Relaxed crystal structures

BiRuTe (P21/c), relaxed in r2SCAN+rVV10:
{"group": "P2_1/c", "cell": {"a": 6.782, "b": 6.658, "c": 6.817, "beta": 114.45}, "sites": [["Bi", "4e", 0.1406, 0.1433, 0.3794], ["Ru", "4e", 0.2862, 0.5068, 0.2968], ["Te", "4e", 0.349, 0.6364, 0.6765]]}

LaBi3Te6 (R3m), relaxed in r2SCAN+rVV10:
{"group": "R3m", "cell": {"a": 4.457, "c": 62.954}, "sites": [["Te", "3a", 0, 0, 0], ["Bi", "3a", 0, 0, 0.6932], ["Te", "3a", 0, 0, 0.3926], ["Bi", "3a", 0, 0, 0.0907], ["Te", "3a", 0, 0, 0.7844], ["Te", "3a", 0, 0, 0.497], ["Bi", "3a", 0, 0, 0.19], ["Te", "3a", 0, 0, 0.89], ["La", "3a", 0, 0, 0.5901], ["Te", "3a", 0, 0, 0.2843]]}
